Relaxed surfaces of SiGeC2 (P-4m2)

Miller indices refer to the conventional cell with roughly a = 3.2 Å, c = 4.5 Å. A slab's termination, or an adsorbate's site, needn't be the most stable one. Unless it was free, the lattice is the bulk crystal's, which may come from another functional.

A (001) slab (16 C, 8 Ge and 8 Si atoms), relaxed in r2SCAN with the first 16 atoms held:
32
Lattice="3.1561 0 0 0 6.3121 0 0 0 30.5483" pbc="T T F"
C 1.578 0 11.406
C 1.578 3.156 11.406
Si 0 0 12.459
Si 0 3.156 12.459
C 0 1.578 13.511
C 0 4.734 13.511
Ge 1.578 1.578 14.687
Ge 1.578 4.734 14.687
C 1.578 0 15.862
C 1.578 3.156 15.862
Si 0 0 16.914
Si 0 3.156 16.914
C 0 1.578 17.967
C 0 4.734 17.967
Ge 1.578 1.578 19.142
Ge 1.578 4.734 19.142
C 1.578 4.043 7.179
C 1.578 5.425 7.178
Si 0 3.34 7.947
Si 0 6.128 7.947
C 0 1.578 8.817
C 0 4.734 9.237
Ge 1.578 1.578 10.135
Ge 1.578 4.734 10.315
C 1.578 3.158 20.319
C 1.578 6.31 20.306
Si 0 0.034 21.358
Si 0 3.151 21.384
C 0 1.576 22.415
C 0 4.74 22.414
Ge 1.578 5.085 23.564
Ge 1.578 1.645 23.679

A (110) slab (28 C, 14 Ge and 14 Si atoms), relaxed in r2SCAN:
56
Lattice="4.4634 0 0 0 8.9117 0 0 0 29.5217" pbc="T T F"
C 4.035 6.154 7.258
C 0.428 7.214 7.258
Ge 2.232 2.228 7.891
Ge 2.232 6.684 8.009
Si 0.162 4.472 8.112
Si 4.301 8.896 8.112
C 1.095 1.028 9.109
C 3.368 3.428 9.109
C 1.244 5.479 9.25
C 3.22 7.888 9.25
Ge 0 2.228 10.236
Si 2.163 0.031 10.323
Si 2.301 4.424 10.323
Ge 0 6.684 10.294
C 3.33 1.075 11.399
C 1.133 3.38 11.399
C 3.383 5.499 11.431
C 1.08 7.868 11.431
Si 4.435 0.012 12.531
Ge 2.232 2.228 12.536
Si 0.028 4.444 12.531
Ge 2.232 6.684 12.522
C 1.105 1.054 13.646
C 3.359 3.402 13.646
C 1.132 5.504 13.645
C 3.332 7.864 13.645
Si 2.213 0 14.761
Ge 0 2.228 14.771
Si 2.25 4.456 14.761
Ge 0 6.684 14.751
C 3.332 1.048 15.876
C 1.132 3.408 15.876
C 3.359 5.51 15.876
C 1.105 7.858 15.876
Ge 2.232 2.228 17
Si 0.028 4.468 16.991
Ge 2.232 6.684 16.986
Si 4.435 8.9 16.991
C 1.08 1.043 18.091
C 3.383 3.412 18.091
C 1.133 5.531 18.123
C 3.33 7.836 18.123
Ge 0 2.228 19.227
Si 2.301 4.487 19.199
Si 2.163 8.88 19.199
Ge 0 6.684 19.286
C 3.22 1.023 20.272
C 1.244 3.432 20.272
C 3.368 5.484 20.412
C 1.095 7.883 20.412
Si 4.301 0.016 21.409
Si 0.162 4.44 21.409
Ge 2.232 2.228 21.513
Ge 2.232 6.684 21.631
C 0.428 1.698 22.264
C 4.035 2.758 22.264

A (100) slab (10 C, 5 Ge and 5 Si atoms), relaxed in r2SCAN with the first 8 atoms held:
20
Lattice="3.1561 0 0 0 4.4559 0 0 0 28.1023" pbc="T T F"
Si 0 0 11.684
C 1.578 1.053 11.684
Ge 1.578 2.228 13.262
C 0 3.403 13.262
Si 0 0 14.84
C 1.578 1.053 14.84
Ge 1.578 2.228 16.418
C 0 3.403 16.418
C 0 3.384 6.98
Ge 1.578 2.424 7.17
C 1.578 1.02 8.504
Si 0 4.451 8.484
Ge 1.578 2.241 10.115
C 0 3.415 10.111
Si 0 0.011 17.981
C 1.578 1.064 18.003
Ge 1.578 2.239 19.631
C 0 3.381 19.578
Si 0 0.223 20.904
C 1.578 1.013 21.167

A (103) slab (32 C, 16 Ge and 16 Si atoms), relaxed in r2SCAN with the first 24 atoms held:
64
Lattice="6.3121 0 0 0 10.4643 0 0 0 24.5404" pbc="T T F"
C 1.578 7.099 10.871
C 4.734 7.099 10.871
C 0 1.919 10.982
C 3.156 1.919 10.982
Si 0 3.795 11.262
Si 3.156 3.795 11.262
Ge 1.578 9.027 11.262
Ge 4.734 9.027 11.262
C 1.578 4.243 12.215
C 4.734 4.243 12.215
C 0 9.527 12.326
C 3.156 9.527 12.326
Si 0 0.939 12.606
Si 3.156 0.939 12.606
Ge 1.578 6.171 12.606
Ge 4.734 6.171 12.606
C 1.578 1.387 13.559
C 4.734 1.387 13.559
C 0 6.672 13.67
C 3.156 6.672 13.67
Ge 1.578 3.316 13.95
Ge 4.734 3.316 13.95
Si 0 8.548 13.95
Si 3.156 8.548 13.95
Ge 4.734 6.849 7.108
C 0.845 0.12 7.199
C 2.311 0.12 7.199
Si 0.104 1.768 7.423
Si 3.052 1.768 7.423
Ge 1.578 6.744 7.514
C 4.734 2.358 8.012
C 1.578 2.658 8.049
C 3.169 7.561 8.263
C 6.299 7.561 8.263
Ge 4.734 4.449 8.45
Si 0.079 9.432 8.515
Si 3.077 9.432 8.515
Ge 1.578 4.489 8.609
C 4.734 9.949 9.378
C 1.578 9.919 9.592
C 3.188 4.776 9.662
C 6.281 4.776 9.662
Ge 1.578 1.409 9.932
Ge 4.734 1.404 9.886
Si 3.172 6.642 9.932
Si 6.296 6.642 9.932
C 0 3.852 14.846
C 3.156 3.852 14.846
C 1.578 8.995 14.964
C 4.734 8.991 14.971
Si 3.157 5.657 15.287
Si 6.311 5.657 15.287
Ge 1.578 0.623 15.46
Ge 4.734 0.621 15.462
C 0.001 1.35 16.34
C 3.156 1.35 16.34
C 1.578 5.521 16.317
C 4.734 5.519 16.319
Si 0 3.197 16.617
Si 3.156 3.197 16.617
Ge 1.578 8.08 16.746
Ge 4.734 8.085 16.752
C 4.734 4.248 16.943
C 1.578 4.25 16.942
